Relaxed crystal structures

RbErZnTe3 (Cmcm), relaxed in r2SCAN+rVV10:
{"group": "Cmcm", "cell": {"a": 4.357, "b": 15.999, "c": 11.531}, "sites": [["Rb", "4c", 0, 0.2518, 0.25], ["Er", "4a", 0, 0, 0], ["Zn", "4c", 0, 0.5388, 0.25], ["Te", "4c", 0, 0.9358, 0.25], ["Te", "8f", 0, 0.3726, 0.5576]]}

Er2TeS2 (Pnma), relaxed in r2SCAN+rVV10:
{"group": "Pnma", "cell": {"a": 11.203, "b": 3.866, "c": 10.765}, "sites": [["Er", "4c", 0.9898, 0.25, 0.3244], ["Er", "4c", 0.3138, 0.25, 0.4764], ["S", "4c", 0.0427, 0.25, 0.8696], ["S", "4c", 0.8845, 0.25, 0.5578], ["Te", "4c", 0.2255, 0.25, 0.1917]]}

Er2HgS4 (Fd-3m), relaxed in r2SCAN+rVV10:
{"group": "Fd-3m", "origin": 2, "cell": {"a": 11.128}, "sites": [["Er", "16c", 0, 0, 0], ["Hg", "8b", 0.375, 0.375, 0.375], ["S", "32e", 0.2421, 0.2421, 0.2421]]}

Er2C2Te (C2/c), relaxed in r2SCAN+rVV10:
{"group": "C2/c", "cell": {"a": 13.93, "b": 4.071, "c": 6.922, "beta": 101.88}, "sites": [["Er", "8f", 0.1536, 0.1776, 0.1396], ["C", "8f", 0.2297, 0.3751, 0.5374], ["Te", "4e", 0, 0.7057, 0.25]]}

Er2C2Te (C2/m), relaxed in r2SCAN+rVV10:
{"group": "C2/m", "cell": {"a": 7.237, "b": 3.812, "c": 8.109, "beta": 122.05}, "sites": [["Er", "4i", 0.4805, 0, 0.1951], ["C", "4i", 0.1082, 0, 0.0464], ["Te", "2c", 0, 0, 0.5]]}

Er2NBr2 (P-3m1), relaxed in r2SCAN+rVV10:
{"group": "P-3m1", "cell": {"a": 3.592, "c": 9.594}, "sites": [["Er", "2d", "1/3", "2/3", 0.1313], ["N", "1a", 0, 0, 0], ["Br", "2d", "1/3", "2/3", 0.6686]]}
